Relaxed surfaces of AlIn4Rh5 (C2/m)

Miller indices refer to the conventional cell with roughly a = 13.4 Å, b = 4.5 Å, c = 5.5 Å, beta = 105.8°. A slab's termination, or an adsorbate's site, needn't be the most stable one. Unless it was free, the lattice is the bulk crystal's, which may come from another functional.

A (31-2) slab (5 Al, 20 In and 25 Rh atoms), relaxed in r2SCAN+rVV10:
50
Lattice="7.6533 0 0 2.7869 9.0998 0 0 0 23.4823" pbc="T T F"
In 1.273 1.732 7.033
In 6.421 3.544 7.029
In 9.048 7.159 7.001
In 6.552 9.019 7.049
Rh 6.416 0.763 7.442
Rh 3.841 2.736 7.374
Rh 1.415 4.486 7.365
Al 3.913 5.383 7.391
Rh 6.39 6.246 7.371
Rh 3.918 8.079 7.458
Rh 2.438 0.797 9.495
In 5.07 1.711 9.477
In 2.564 3.542 9.53
In 7.724 5.354 9.484
Rh 2.655 6.333 9.489
In 5.247 7.19 9.535
Rh 7.874 8.101 9.494
Al 10.378 9.006 9.496
Rh 7.621 2.6 9.569
Rh 5.179 4.434 9.552
Rh 6.365 0.847 11.685
In 1.269 1.71 11.744
Rh 3.913 2.642 11.737
Al 6.405 3.533 11.741
Rh 8.896 4.425 11.745
In 3.886 5.357 11.738
Rh 3.971 8.083 11.741
In 6.554 8.983 11.729
Rh 6.444 6.22 11.797
In 9.042 7.184 11.754
Rh 7.63 2.632 13.931
Rh 5.188 4.467 13.913
In 10.349 8.977 13.947
Rh 2.501 0.734 13.993
In 5.085 1.713 13.998
In 2.591 3.524 13.952
In 7.739 5.355 14.006
Rh 2.717 6.27 13.988
Al 5.218 7.161 13.987
Rh 7.722 8.065 13.988
Rh 6.393 6.304 16.04
Rh 4.024 8.087 16.024
Rh 6.419 0.82 16.111
Al 1.243 1.683 16.091
Rh 3.741 2.581 16.118
Rh 8.968 4.331 16.109
In 3.882 5.334 16.449
In 9.044 7.148 16.434
In 6.388 3.523 16.453
In 6.548 9.008 16.482

A (510) slab (5 Al, 20 In and 25 Rh atoms), relaxed in r2SCAN+rVV10:
50
Lattice="5.4797 0 0 -2.1714 12.7405 0 0 0 23.4712" pbc="T T F"
In 1.329 6.61 7.019
In -0.602 11.645 6.989
In 3.328 1.474 7.053
In -0.376 4.039 7.065
Rh 0.585 1.466 7.361
Rh 0.373 9.123 7.384
Al 3.114 9.101 7.374
Rh 2.172 11.578 7.36
Rh 2.397 4.111 7.451
Rh 4.021 6.578 7.452
In 5.166 0.214 9.497
In 1.441 2.764 9.491
Rh 0.477 5.31 9.49
Al 3.217 5.3 9.486
Rh 2.255 7.8 9.482
In -0.49 7.85 9.523
Rh -1.495 10.391 9.471
In 1.241 10.41 9.519
Rh 2.459 0.253 9.586
Rh 4.151 2.777 9.556
Rh 0.569 1.488 11.736
Al 3.308 1.488 11.736
In -0.398 4.027 11.72
Rh 2.371 4.001 11.678
Rh 4.057 6.544 11.671
In 1.345 6.568 11.737
In 3.101 9.148 11.735
Rh 0.389 9.172 11.8
In -0.637 11.689 11.751
Rh 2.074 11.715 11.793
Rh 2.465 0.199 13.915
Rh 4.158 2.722 13.886
In -0.545 7.866 13.948
In 5.176 0.212 13.981
In 1.451 2.762 13.974
Rh 0.46 5.325 14
In 3.205 5.306 13.953
Rh 2.19 7.916 13.989
Rh -1.511 10.406 13.981
Al 1.228 10.416 13.985
Rh 0.424 9.138 16.019
Rh 2.049 11.606 16.02
Rh 0.552 1.509 16.11
Rh 2.274 4.138 16.112
Al 1.331 6.615 16.097
Rh 4.073 6.593 16.087
In 3.289 1.502 16.418
In -0.658 11.677 16.406
In -0.432 4.072 16.482
In 3.117 9.106 16.452

A (100) slab (2 Al, 8 In and 10 Rh atoms), relaxed in r2SCAN+rVV10:
20
Lattice="4.3721 0 0 0 5.4797 0 0 0 26.1224" pbc="T T F"
In 0 2.868 7.181
Rh 0 0.256 7.554
In 2.186 4.67 8.4
Rh 2.186 1.924 8.612
Rh 0 3.769 9.837
Al 0 1.032 9.858
Rh 2.186 0.123 11.061
In 2.186 2.845 11.091
Rh 0 1.88 12.351
In 0 4.638 12.409
In 2.186 0.944 13.714
Rh 2.186 3.702 13.771
In 0 2.737 15.031
Rh 0 5.46 15.061
Rh 2.186 1.814 16.285
Al 2.186 4.55 16.264
Rh 0 3.658 17.511
In 0 0.912 17.723
Rh 2.186 5.326 18.569
In 2.186 2.714 18.941
